Relaxed crystal structures

LaAuIn (P-62m), relaxed in PBE:
{"group": "P-62m", "cell": {"a": 7.909, "c": 4.3}, "sites": [["La", "3f", 0.4127, 0, 0], ["Au", "1a", 0, 0, 0], ["Au", "2d", "1/3", "2/3", 0.5], ["In", "3g", 0.7521, 0, 0.5]]}

YbAuIn (P-62m), relaxed in PBE:
{"group": "P-62m", "cell": {"a": 7.82, "c": 4.044}, "sites": [["Yb", "3f", 0.4055, 0, 0], ["Au", "1a", 0, 0, 0], ["Au", "2d", "1/3", "2/3", 0.5], ["In", "3g", 0.7394, 0, 0.5]]}

BaAuIn (P-62m), relaxed in PBE:
{"group": "P-62m", "cell": {"a": 8.324, "c": 4.517}, "sites": [["Ba", "3f", 0.4167, 0, 0], ["Au", "1a", 0, 0, 0], ["Au", "2d", "1/3", "2/3", 0.5], ["In", "3g", 0.7689, 0, 0.5]]}

BaAuIn (Pnma), relaxed in PBE:
{"group": "Pnma", "cell": {"a": 8.033, "b": 5.029, "c": 8.783}, "sites": [["Ba", "4c", 0.0322, 0.25, 0.6798], ["Au", "4c", 0.2882, 0.25, 0.381], ["In", "4c", 0.1488, 0.25, 0.0651]]}

BaAuTl (P-62m), relaxed in PBE:
{"group": "P-62m", "cell": {"a": 8.569, "c": 4.428}, "sites": [["Ba", "3f", 0.413, 0, 0], ["Au", "1a", 0, 0, 0], ["Au", "2d", "1/3", "2/3", 0.5], ["Tl", "3g", 0.7589, 0, 0.5]]}

BaAuSn (P-62m), relaxed in PBE:
{"group": "P-62m", "cell": {"a": 8.434, "c": 4.426}, "sites": [["Ba", "3f", 0.4203, 0, 0], ["Au", "1a", 0, 0, 0], ["Au", "2d", "1/3", "2/3", 0.5], ["Sn", "3g", 0.7763, 0, 0.5]]}

YbAuSn (P-62m), relaxed in PBE:
{"group": "P-62m", "cell": {"a": 7.72, "c": 4.165}, "sites": [["Yb", "3f", 0.403, 0, 0], ["Au", "1a", 0, 0, 0], ["Au", "2d", "1/3", "2/3", 0.5], ["Sn", "3g", 0.7401, 0, 0.5]]}

BaAuPb (P-62m), relaxed in PBE:
{"group": "P-62m", "cell": {"a": 8.52, "c": 4.52}, "sites": [["Ba", "3f", 0.4168, 0, 0], ["Au", "1a", 0, 0, 0], ["Au", "2d", "1/3", "2/3", 0.5], ["Pb", "3g", 0.766, 0, 0.5]]}

BaMgAu (P-62m), relaxed in PBE:
{"group": "P-62m", "cell": {"a": 8.301, "c": 4.511}, "sites": [["Ba", "3f", 0.4165, 0, 0], ["Au", "1a", 0, 0, 0], ["Au", "2d", "1/3", "2/3", 0.5], ["Mg", "3g", 0.7766, 0, 0.5]]}

NaBaAu (P-62m), relaxed in PBE:
{"group": "P-62m", "cell": {"a": 8.515, "c": 4.678}, "sites": [["Ba", "3f", 0.407, 0, 0], ["Au", "1a", 0, 0, 0], ["Au", "2d", "1/3", "2/3", 0.5], ["Na", "3g", 0.7618, 0, 0.5]]}
